Relaxed structures: HfMn on amorphous ZrO2

The learned potential PET-MAD made the oxide and the electrode by melting and quenching. DFT then relaxed the atoms toward forces of 0.1 eV/Å.

A periodic stack of oxide and electrode (Hf35Mn35O84Zr42), relaxed in r2SCAN:
196
Lattice="10.5 0 0 0 10.5 0 0 0 25.3102" pbc="T T T"
Zr 3.432 2.957 0.064
Zr 3.726 9.823 0.056
Zr 1.08 6.251 0.214
Zr 9.357 9.569 0.418
O 8.162 7.836 0.644
Zr 10.036 2.722 0.733
Zr 6.772 1.245 0.966
O 0.119 0.683 1.121
O 5.284 3.01 1.123
O 0.398 4.559 1.147
O 0.249 7.977 1.119
O 5.092 8.411 1.181
O 3.31 0.966 1.307
O 8.023 3.042 1.345
O 4.847 5.871 1.73
O 7.758 10.028 1.728
Zr 6.758 4.674 1.758
O 2.768 3.392 1.992
O 2.134 6.333 2.137
O 2.588 9.15 2.103
Zr 7.056 8.101 2.302
Zr 1.674 0.549 2.461
Zr 3.87 7.482 2.656
O 7.673 6.141 2.753
O 5.885 1.216 2.872
O 0.179 2.648 2.959
Zr 4.358 2.749 3.148
Zr 1.394 4.406 3.174
Zr 0.936 7.844 3.168
O 0.433 9.829 3.545
O 5.937 4.06 3.586
O 0.068 5.984 3.596
O 5.549 7.747 3.754
O 8.323 8.333 3.926
O 2.802 1.38 4.008
O 8.55 1.066 4.08
O 3.204 4.317 4.308
O 2.653 7.701 4.348
Zr 8.931 6.459 4.749
Zr 6.625 0.985 4.776
O 8.53 4.371 4.818
Zr 9.651 2.653 4.852
Zr 9.447 9.777 5.072
O 5.056 10.115 5.082
O 5.034 2.288 5.182
O 0.896 3.711 5.222
O 0.096 7.911 5.265
Zr 6.444 4.203 5.564
Zr 5.961 8.259 5.74
Zr 3.543 0.742 5.758
O 6.96 6.256 5.832
O 7.433 9.938 5.9
O 10.249 1.054 6.053
O 7.481 2.437 6.143
Zr 2.691 4.108 6.278
Zr 2.101 7.893 6.392
O 2.11 10.041 6.497
O 4.749 4.588 6.718
O 4.236 8.09 6.706
O 1.986 5.867 6.938
O 3.042 2.206 7.129
Mn 9.972 8.102 7.237
Hf 0.443 0.13 7.735
Hf 7.945 6.505 7.799
Hf 7.73 9.534 7.94
Hf 7.498 2.331 8.247
Hf 0.69 6.033 8.632
Hf 4.761 8.736 8.649
Hf 5.367 4.631 8.706
Hf 3.546 1.806 9.159
Mn 9.772 8.6 9.3
Hf 10.296 3.208 9.47
Mn 7.967 4.519 9.517
Mn 6.12 0.43 9.62
Mn 6.309 6.995 9.77
Hf 1.702 8.687 9.766
Hf 8.902 0.372 10.347
Mn 5.827 2.387 10.374
Mn 2.072 3.838 10.361
Hf 3.686 6.611 10.456
Mn 7.046 8.944 10.461
Hf 1.262 1.014 10.91
Mn 4.109 4.099 10.889
Hf 8.668 6.668 10.926
Mn 6.155 5.159 11.217
Mn 1.053 6.67 11.232
Mn 10.317 4.827 11.528
Hf 3.711 9.838 11.642
Hf 8.128 3.187 11.691
Mn 3.521 2.154 11.982
Mn 5.848 7.666 11.971
Hf 6.414 0.43 12.321
Mn 0.753 3.124 12.356
Hf 0.367 9.077 12.465
Mn 2.818 7.616 12.645
Mn 5.331 3.335 12.775
Hf 2.621 4.829 12.895
Mn 4.876 5.951 12.973
Mn 1.812 0.692 13.402
Hf 9.719 1.195 13.424
Hf 7.892 8.408 13.524
Hf 7.38 5.401 13.669
Hf 0.23 6.373 13.796
Mn 4.927 8.512 13.903
Mn 2.897 2.638 14.125
Mn 2.421 8.944 14.218
Mn 9.488 3.953 14.269
Hf 4.346 0.744 14.517
Hf 7.093 2.342 14.492
Mn 0.913 3.001 14.763
Mn 3.367 6.69 14.915
Mn 9.892 8.748 15.148
Mn 6.291 9.805 15.092
Hf 4.84 4.321 15.228
Mn 8.412 10.396 15.26
Mn 5.82 7.084 15.421
Mn 9.131 6.716 15.588
Mn 2.248 4.899 15.68
Hf 1.101 0.195 15.854
Mn 9.191 2.393 15.913
Mn 0.031 4.992 16.138
Hf 1.363 7.489 16.643
Hf 7.837 4.461 16.699
Hf 3.145 2.395 16.816
Hf 7.599 8.437 16.825
Mn 4.33 6.513 16.889
Hf 4.276 9.053 16.852
Hf 6.264 1.249 17.291
Hf 0.362 2.845 17.592
Hf 9.1 0.39 17.75
Mn 2.591 4.745 17.811
O 6.52 3.386 18.101
O 4.46 1.798 18.27
O 5.412 10.054 18.496
O 4.28 5.512 18.622
O 8.248 5.191 18.731
O 1.008 7.595 18.748
O 7.454 7.971 18.837
Zr 10.361 5.76 19.037
Zr 6.361 6.304 18.988
O 7.61 1.231 19.073
Zr 1.028 9.742 19.282
Zr 4.743 3.56 19.403
O 1.696 1.189 19.501
O 10.261 3.5 19.488
Zr 3.099 7.031 19.521
Zr 8.115 3.257 19.605
O 1.784 5.275 19.642
O 3.01 9.213 19.626
O 9.404 9.806 19.678
Zr 3.862 0.614 19.901
Zr 7.047 9.778 19.866
O 5.188 7.365 20.234
Zr 1.924 3.148 20.329
O 6.393 4.618 20.41
O 5.35 2.223 20.979
O 3.654 4.308 21.027
O 9.884 5.955 21.022
O 5.312 10.117 21.219
O 0.825 8.978 21.48
O 8.561 3.269 21.618
O 7.431 8.369 21.615
O 7.874 0.38 21.684
O 3.18 7.163 21.747
O 2.915 1.374 21.755
Zr 9.313 9.422 21.846
Zr 5.298 8.159 22.113
O 1.235 3.793 22.32
Zr 6.036 4.189 22.386
O 10.238 0.712 22.631
Zr 9.809 4.832 22.652
Zr 2.908 5.101 22.725
Zr 4.903 1.187 22.78
O 7.675 5.372 22.849
O 4.924 5.834 23.029
Zr 2.039 8.334 22.994
Zr 8.473 1.778 23.055
O 3.93 9.37 23.167
Zr 1.548 1.302 23.333
O 6.537 2.394 23.405
O 4.229 3.382 23.403
O 1.342 6.42 23.394
O 9.224 8.755 23.808
O 6.038 7.853 23.987
O 9.547 3.204 24.094
Zr 7.935 6.988 24.117
O 3.46 1.185 24.224
O 1.624 9.955 24.252
O 9.701 5.964 24.41
O 1.435 2.52 24.936
O 3.025 5.071 24.915
O 5.599 0.293 24.974
O 8.468 0.886 24.98
O 3.012 7.722 24.973
Zr 4.78 6.525 25.095
O 6.694 5.646 25.293

A periodic stack of oxide and electrode (Hf35Mn35O84Zr42), relaxed in r2SCAN:
196
Lattice="10.5 0 0 0 10.5 0 0 0 25.1739" pbc="T T T"
Zr 6.719 1.212 0.089
O 7.746 9.904 0.085
O 2.54 8.591 0.185
O 2.759 0.946 0.346
Zr 1.888 2.869 0.296
Zr 6.601 5.865 0.383
Zr 9.183 3.288 0.535
O 0.503 4.319 1.134
O 10.473 1.889 1.335
O 10.418 7.11 1.278
Zr 8.862 8.741 1.414
O 7.478 2.701 1.451
O 8.355 5.075 1.467
O 2.849 6.407 1.519
O 5.695 0.903 1.934
O 3.178 3.051 2.017
O 5.596 5.148 2.049
Zr 1.869 8.276 2.065
O 0.222 9.472 2.108
Zr 3.711 0.924 2.267
O 8.44 10.495 2.37
Zr 10.25 5.515 2.646
O 7.806 7.586 2.591
O 3.525 9.375 2.568
Zr 3.568 4.863 2.846
Zr 10.302 0.795 3.039
Zr 7.136 4.155 3.088
O 1.828 0.956 3.309
O 1.599 5.15 3.604
Zr 7.102 0.514 3.782
O 9.058 4.343 3.833
O 6.462 2.515 3.926
O 5.89 9.215 3.851
O 1.936 8.192 4.129
O 4.13 0.794 4.38
O 8.911 1.507 4.358
O 3.83 6.643 4.367
O 10.13 6.685 4.428
O 4.336 4.086 4.5
Zr 7.179 7.819 4.526
Zr 4.012 8.786 4.588
O 6.92 5.678 4.668
O 8.363 9.353 4.764
Zr 1.639 6.469 5.2
O 0.296 10.432 5.181
Zr 2.178 0.826 5.338
O 0.837 2.474 5.392
Zr 5.231 2.281 5.589
O 6.6 0.749 5.84
Zr 8.959 5.292 5.781
Zr 4.991 5.676 5.91
O 5.459 7.768 5.994
Zr 9.836 8.948 6.176
O 3.021 9.631 6.211
Zr 9.632 1.741 6.373
O 0.37 5.047 6.395
O 8.366 7.287 6.389
O 3.413 2.192 6.534
O 8.487 3.451 6.46
O 5.878 3.974 6.482
O 2.986 5.377 6.597
O 0.914 7.707 6.723
Zr 1.825 3.54 6.79
O 8.831 10.409 7.292
Hf 6.965 0.699 7.866
Mn 5.327 7.824 7.987
Hf 6.993 3.808 8.142
Hf 2.457 9.695 8.289
Hf 7.903 7.303 8.427
Mn 0.236 4.503 8.486
Hf 4.039 1.847 8.646
Mn 0.997 1.569 8.652
Hf 3.1 5.519 8.742
Hf 0.594 7.267 8.688
Mn 5.65 5.93 9.128
Mn 5.432 9.695 9.116
Hf 9.762 10.03 9.29
Mn 3.707 7.909 9.496
Mn 1.726 3.275 9.63
Mn 9.156 5.322 9.603
Hf 9.362 2.583 10.028
Mn 4.51 4 10.175
Mn 7.184 5.245 10.429
Mn 7.046 10.451 10.517
Mn 1.482 0.778 10.556
Hf 6.217 2.359 10.953
Hf 6.131 7.816 10.973
Mn 3.169 2.241 11.123
Hf 1.018 5.316 11.052
Mn 3.656 6.64 11.14
Hf 4.129 10.244 11.181
Hf 1.726 8.493 11.363
Hf 9.371 7.172 11.478
Mn 8.315 9.377 11.585
Mn 2.921 4.18 12.233
Mn 0.005 10.249 12.193
Hf 0.753 2.603 12.479
Hf 8.558 4.346 12.503
Hf 5.445 5.025 12.454
Hf 8.517 1.261 12.777
Mn 2.09 0.362 13.047
Mn 7.311 6.965 13.189
Mn 3.129 6.208 13.312
Mn 4.57 7.813 13.252
Hf 4.012 1.955 13.493
Hf 6.222 9.981 13.576
Mn 3.652 9.693 13.854
Hf 0.906 5.242 14.093
Hf 9.079 8.828 14.179
Mn 8.939 6.109 14.376
Hf 1.583 8.295 14.499
Mn 0.181 0.72 14.593
Hf 6.454 2.912 14.593
Mn 1.672 2.575 14.809
Mn 3.507 4.369 14.787
Mn 5.179 5.9 14.879
Mn 6.654 7.688 14.963
Hf 9.56 3.436 15.376
Mn 8.667 1.182 15.496
Mn 7.242 5.146 15.481
Mn 5.343 0.86 15.839
Mn 2.669 6.246 15.886
Hf 2.601 0.389 16.143
Mn 4.106 2.472 16.199
Hf 4.302 8.205 16.188
Mn 10.455 9.727 16.204
Hf 7.421 9.805 16.503
Hf 0.04 6.57 16.592
Hf 1.823 3.996 17.037
Hf 4.861 4.861 17.195
Hf 7.217 2.711 17.296
Mn 1.438 8.654 17.307
Hf 7.391 6.834 17.404
Hf 10.297 1.259 17.622
O 3.433 9.386 17.72
O 7.578 8.81 18.321
O 0.725 5.416 18.357
O 5.74 3.522 18.669
Zr 9.676 8.769 18.708
O 3.213 4.414 18.796
Zr 2.475 6.537 18.854
Zr 3.891 2.416 18.971
O 8.259 3.112 19.039
O 8.847 6.466 19.09
Zr 5.55 9.13 19.107
O 9.59 0.293 19.305
O 1.205 8.242 19.337
Zr 9.748 4.46 19.372
Zr 2.435 9.979 19.511
O 2.063 1.567 19.803
O 4.338 0.234 19.903
O 3.837 7.963 19.995
O 6.351 7.464 20.144
O 6.757 10.496 20.242
Zr 6.699 3.622 20.454
O 1.784 6.318 20.992
O 9.239 8.658 20.954
O 5.083 2.509 21.062
O 0.265 3.726 21.088
O 8.358 4.715 21.15
Zr 8.159 6.83 21.136
Zr 8.601 0.164 21.162
O 5.616 5.062 21.401
O 1.406 10.001 21.358
O 7.664 2.163 21.568
Zr 4.848 7.133 21.639
Zr 5.532 0.646 21.83
Zr 1.585 1.668 21.78
O 2.859 3.385 21.862
O 10.061 1.291 22.017
Zr 0.915 8.107 21.964
O 9.95 6.473 22.224
Zr 1.652 4.862 22.323
O 5.006 9.127 22.465
O 3.283 0.841 22.635
Zr 9.207 3.121 22.583
O 6.837 7.217 22.603
O 7.298 10.279 22.745
O 3.743 5.773 22.852
Zr 4.687 3.768 22.992
O 2.768 8.126 22.968
O 5.624 1.957 23.634
O 0.815 2.927 23.61
O 0.026 8.413 23.733
O 9.198 4.63 24.036
Zr 6.609 8.764 23.976
Zr 3.421 9.921 24.036
O 1.364 5.904 24.084
O 8.43 2.11 24.257
O 6.127 4.586 24.255
Zr 9.948 6.582 24.343
O 3.287 3.927 24.537
Zr 3.166 6.73 24.662
O 5.231 10.114 24.803
O 5.221 7.253 24.882
O 8.044 7.367 24.991

A periodic stack of oxide and electrode (Hf35Mn35O84Zr42), relaxed in r2SCAN:
196
Lattice="10.5 0 0 0 10.5 0 0 0 25.1598" pbc="T T T"
O 2.556 2.383 0.084
Zr 7.23 9.733 0.101
Zr 3.64 4.289 0.15
O 5.284 5.614 0.219
Zr 7.17 2.459 0.255
O 9.095 3.529 0.274
O 1.298 8.393 0.464
O 0.508 0.982 0.852
O 2.462 5.767 0.911
O 9.262 9.127 0.86
O 8.262 0.895 0.952
O 5.728 0.48 1.225
O 7.644 6.184 1.221
O 3.034 0.094 1.405
O 10.31 6.071 1.608
O 0.867 3.543 1.702
Zr 5.609 6.98 1.678
O 4.244 8.441 1.864
O 6.935 8.603 1.958
O 7.019 3.393 2.099
Zr 2.173 1.889 2.2
Zr 2.011 8.972 2.245
O 3.578 3.735 2.28
Zr 9.24 4.21 2.26
Zr 9.622 0.281 2.377
Zr 8.836 7.446 2.399
Zr 1.864 5.121 2.828
Zr 5.013 10.056 2.947
O 2.119 7.142 3.122
O 10.418 8.744 3.056
O 1.181 0.331 3.237
O 9.527 2.305 3.156
Zr 5.412 2.82 3.241
O 3.936 1.316 3.331
O 8.406 5.606 3.477
O 5.551 6.4 3.53
O 0.132 4.644 3.964
O 6.366 1.27 4.051
O 3.218 9.328 4.117
O 8.737 10.385 4.168
O 1.954 2.603 4.29
O 8.354 7.709 4.629
O 5.972 9.261 4.627
O 2.73 5.301 4.725
Zr 10.439 2.789 4.949
O 5.249 3.73 4.997
Zr 2.329 0.492 5.149
Zr 2.452 7.391 5.101
O 0.356 6.991 5.242
Zr 6.122 7.319 5.195
Zr 9.981 8.945 5.179
Zr 9.247 5.787 5.354
Zr 7.246 0.138 5.582
O 8.835 3.779 5.727
O 0.384 1.065 5.924
O 1.461 9.143 5.938
Zr 3.26 3.675 5.957
O 4.273 7.299 6.03
O 3.73 1.571 6.111
O 7.148 5.748 6.139
Zr 6.739 3.614 6.433
O 8.817 9.725 6.603
O 1.139 3.558 6.682
O 7.44 1.722 6.864
O 3.307 5.093 7.461
Hf 0.662 1.811 7.964
Hf 3.793 0.983 8.09
Hf 3.809 7.072 8.098
Hf 1.563 9.326 8.053
Hf 7.214 6.185 8.217
Hf 1.409 4.74 8.469
Hf 8.992 9.057 8.514
Hf 4.706 4.163 8.835
Mn 9.782 6.584 8.892
Hf 7.895 1.689 8.958
Mn 1.346 7.165 9.342
Hf 6.069 9.092 9.277
Mn 9.179 4.702 9.495
Mn 3.616 9.279 9.664
Mn 10.278 0.371 9.83
Mn 2.531 2.665 9.83
Mn 5.433 6.668 9.989
Mn 7.283 4.018 10.098
Mn 1.94 0.671 10.295
Hf 5.329 1.35 10.596
Mn 2.871 4.622 10.757
Hf 10.235 2.722 10.916
Hf 7.838 7.011 10.978
Hf 0.256 8.718 10.997
Hf 3.207 7.287 11.288
Hf 0.418 5.697 11.427
Mn 3.463 10.242 11.632
Hf 8.029 10.247 11.622
Mn 7.164 2.526 11.815
Hf 5.35 4.485 11.787
Mn 5.449 8.976 11.805
Hf 2.986 2.409 12.508
Mn 5.561 6.944 12.582
Hf 0.911 0.399 12.876
Hf 8.265 4.743 13.091
Mn 9.33 7.474 13.061
Mn 0.576 3.397 13.381
Hf 5.701 0.754 13.567
Hf 3.017 5.232 13.629
Mn 3.398 9.697 13.653
Hf 8.924 1.774 13.757
Hf 1.243 7.957 13.887
Mn 9.358 9.446 13.938
Mn 4.074 7.73 13.976
Mn 0.367 5.463 14.148
Mn 5.747 3.528 14.175
Hf 6.96 8.197 14.328
Mn 5.695 5.742 14.515
Mn 0.963 1.975 14.998
Mn 3.888 2.711 14.954
Mn 9.196 6.505 15.015
Mn 3.031 0.711 15.1
Mn 7.427 2.813 15.421
Mn 7.751 10.428 15.384
Mn 0.151 0.042 15.508
Mn 2.053 3.644 15.582
Mn 7.417 5.341 15.659
Hf 9.861 3.976 15.996
Mn 4.296 7.202 16.031
Mn 5.013 9.284 16.079
Hf 1.837 6.171 16.215
Hf 2.294 9.29 16.5
Hf 5.515 1.463 16.553
Hf 4.654 4.567 16.65
Hf 9.421 8.639 16.743
Hf 8.996 1.298 17.031
Mn 7.273 3.728 17.241
Mn 6.913 9.541 17.195
Hf 6.58 7.013 17.417
Hf 2.391 1.726 17.508
O 1.51 6.617 18.131
O 4.412 1.492 18.364
O 2.337 10.048 18.399
O 4.397 4.535 18.732
Zr 4.465 9.731 18.698
O 10.083 8.49 18.773
O 7.349 3.807 19.075
O 6.487 9.847 19.098
Zr 3.275 6.204 19.177
Zr 0.363 0.008 19.478
O 1.721 1.847 19.532
Zr 5.505 2.979 19.541
O 9.725 4.953 19.499
O 4.561 7.775 19.468
O 6.969 6.74 19.566
Zr 0.288 6.713 19.724
Zr 8.085 8.775 19.679
Zr 0.202 3.235 20.181
O 1.649 5.009 20.277
Zr 7.976 5.031 20.607
O 1.867 7.601 20.578
O 4.141 0.046 20.688
O 9.179 10.138 20.818
O 4.003 2.92 20.991
O 9.185 7.161 20.966
O 6.55 1.504 21.189
O 6.205 4.193 21.212
O 4.003 5.851 21.162
O 1.462 10.206 21.201
Zr 5.536 7.101 21.25
Zr 2.672 1.4 21.429
O 9.021 3.278 21.44
O 6.94 8.811 21.59
Zr 8.679 1.262 21.967
O 1.431 2.982 21.965
Zr 5.553 10.281 22.123
Zr 2.492 4.827 22.178
O 4.342 8.434 22.215
O 7.18 6.263 22.344
Zr 2.265 8.588 22.314
Zr 5.587 2.939 22.684
Zr 8.666 7.963 22.803
O 4.219 1.312 22.928
O 2.196 6.659 23.189
O 0.254 8.344 23.221
O 4.031 4.199 23.328
O 10.188 1.415 23.498
O 6.979 1.339 23.612
O 8.671 9.885 23.57
O 2.227 10.221 23.759
O 6.985 3.904 23.875
O 9.371 6.297 23.998
O 1.314 4.525 24.107
O 5.388 9.83 24.15
Zr 7.403 5.763 24.436
O 7.192 7.858 24.353
Zr 0.162 10.015 24.468
Zr 0.459 2.816 24.778
Zr 0.826 6.551 24.783
Zr 4.069 0.7 24.922
O 5.086 2.615 25.153

A periodic stack of oxide and electrode (Hf35Mn35O84Zr42), relaxed in r2SCAN:
196
Lattice="10.5 0 0 0 10.5 0 0 0 24.6331" pbc="T T T"
Zr 6.069 2.077 0.115
Zr 7.124 5.484 0.11
O 7.901 3.329 0.201
O 5.365 4.181 0.16
Zr 3.231 10.334 0.321
Zr 3.823 5.619 0.409
O 7.223 0.253 0.505
O 9.679 1.634 1.01
O 7.671 7.509 1.03
O 1.905 1.257 1.195
O 2.333 6.74 1.216
O 4.431 1.431 1.362
O 2.712 4.18 1.383
O 10.294 4.154 1.364
O 4.913 9.247 1.425
O 9.678 9.428 1.394
O 10.13 6.888 1.833
O 4.747 6.489 2.023
O 7.333 4.937 2.111
O 2.277 9.409 2.095
Zr 1.091 5.49 2.231
Zr 8.55 3.076 2.314
Zr 0.448 0.267 2.407
O 6.779 2.074 2.356
Zr 3.062 2.504 2.542
Zr 5.791 0.188 2.732
Zr 3.474 7.935 2.857
Zr 8.667 8.052 2.933
O 7.496 9.849 3.243
O 9.645 1.543 3.502
Zr 5.938 5.592 3.45
O 1.784 1.402 3.783
O 1.666 4.148 3.778
O 4.364 4.074 3.755
O 1.951 6.813 3.823
O 4.512 1.466 3.919
O 6.978 7.238 3.933
O 9.3 4.048 4.008
O 10.019 9.339 3.985
O 4.581 9.329 4.051
O 9.514 6.816 4.535
O 4.498 6.653 4.735
Zr 0.354 2.849 4.815
O 6.777 4.399 4.892
Zr 8.565 0.228 5.021
Zr 2.976 5.138 5.101
Zr 5.418 2.892 5.236
Zr 3.332 0.271 5.289
Zr 0.565 7.87 5.42
O 7.009 1.584 5.451
O 1.683 9.609 5.459
Zr 8.556 5.364 5.631
Zr 5.836 8.053 5.754
O 7.317 9.346 5.797
O 10.027 1.434 6.062
O 10.169 4.216 6.35
O 2.128 6.565 6.42
O 7.013 6.519 6.534
O 4.211 4.152 6.607
O 4.55 1.423 6.664
O 4.168 9.215 6.671
Hf 0.671 0.006 7.12
Hf 2.686 2.74 7.464
Hf 6.688 1.396 7.604
Mn 8.013 9.667 7.558
Hf 0.728 5.516 7.722
Hf 3.358 7.658 7.782
Hf 9.867 2.728 7.94
Hf 3.821 0.22 8.414
Hf 5.038 4.495 8.544
Hf 9.699 8.135 8.483
Hf 7.178 6.617 8.568
Mn 7.714 3.59 8.938
Mn 8.723 0.566 9.06
Mn 1.495 8.645 9.169
Mn 9.304 5.077 9.578
Hf 6.255 9.438 9.634
Mn 0.998 3.912 9.72
Hf 1.128 0.836 9.885
Mn 5.311 2.099 9.951
Mn 3.051 2.972 9.954
Mn 4.941 6.844 9.959
Mn 3.364 8.847 10.185
Mn 7.299 1.826 10.311
Hf 2.53 6.01 10.421
Mn 0.454 7.662 10.901
Mn 8.917 6.822 11.009
Mn 4.306 4.381 11.129
Hf 7.007 4.702 11.071
Hf 9.474 2.455 11.218
Hf 9.224 9.683 11.265
Mn 7.064 7.766 11.56
Hf 3.517 0.715 11.748
Mn 1.566 2.768 11.77
Mn 4.668 8.661 11.803
Mn 1.641 9.189 11.828
Mn 5.346 2.726 12.099
Mn 5.202 6.306 12.208
Hf 6.54 0.282 12.318
Hf 0.143 5.22 12.26
Mn 0.75 0.523 12.718
Hf 3.037 7.39 13.446
Hf 2.881 4.205 13.498
Mn 5.555 4.518 13.563
Hf 7.928 6.152 13.59
Mn 5.812 8.249 13.745
Hf 7.497 2.942 13.821
Hf 10.494 8.262 13.776
Mn 8.062 8.975 13.786
Mn 9.008 0.469 13.851
Mn 4.645 1.816 14.03
Hf 10.472 2.81 13.981
Mn 4.395 10.033 14.1
Mn 2.511 1.762 14.246
Mn 2.307 9.807 14.211
Mn 4.991 6.163 14.804
Mn 0.873 5.646 14.885
Mn 0.74 0.484 15.076
Hf 6.601 0.297 15.26
Mn 9.53 4.585 15.516
Mn 7.156 7.999 15.506
Mn 2.917 5.923 15.659
Hf 4.47 3.51 16.197
Hf 6.929 5.376 16.209
Hf 1.675 8.183 16.319
Hf 1.403 3.503 16.43
Hf 9.42 6.799 16.438
Hf 4.726 8.365 16.39
Hf 9.337 9.701 16.416
Hf 3.441 0.688 16.572
Hf 8.899 2.15 16.68
O 4.818 10.076 17.887
O 10.416 2.508 18.065
Zr 3.207 5.886 18.066
O 4.383 4.149 18.343
O 6.83 5.571 18.275
O 10.254 9.232 18.26
Zr 6.753 0.15 18.404
O 2.421 0.69 18.419
O 9.767 6.495 18.428
O 4.547 7.589 18.436
O 1.946 7.683 18.412
O 1.667 4.401 18.484
O 7.656 1.979 18.622
Zr 6.469 3.602 18.659
Zr 10.069 4.474 18.823
Zr 0.259 0.672 19.105
Zr 3.201 9.277 19.14
Zr 2.978 2.712 19.241
Zr 6.405 7.157 19.355
O 7.322 8.976 19.441
Zr 0.29 7.761 19.692
O 8.365 4.056 19.983
O 9.112 0.556 20.245
O 1.462 9.673 20.282
O 1.157 2.181 20.373
O 5.901 3.26 20.539
O 6.466 0.512 20.623
O 3.668 1.498 20.737
O 0.035 5.626 20.738
O 5.159 6.361 20.762
O 7.841 7.033 20.92
O 4.189 9.204 20.945
Zr 7.825 2.089 21.116
O 2.994 4.057 21.051
O 2.242 7.325 21.061
O 10.027 8.575 21.386
Zr 8.106 9.332 21.391
Zr 8.511 5.337 21.738
Zr 4.887 0.469 21.922
Zr 1.724 5.538 21.966
Zr 4.933 3.966 22.181
Zr 1.993 2.185 22.261
O 8.956 3.344 22.329
Zr 4.591 7.527 22.272
Zr 1.605 8.931 22.349
O 6.182 8.923 22.451
O 8.267 0.552 22.554
O 6.265 2.199 22.712
O 6.726 5.007 22.664
O 2.57 0.274 22.901
O 3.641 5.669 22.981
O 3.809 2.618 23.186
O 1.165 3.977 23.17
O 0.224 1.555 23.298
O 0.893 6.942 23.282
O 3.264 8.493 23.594
O 8.449 8.753 23.588
O 8.977 5.792 23.779
O 5.031 0.194 23.941
O 0.469 9.407 23.954
Zr 9.977 3.257 24.126
O 5.578 6.951 24.143
Zr 9.329 0.177 24.228
Zr 6.491 8.901 24.528
Zr 9.931 7.624 24.558
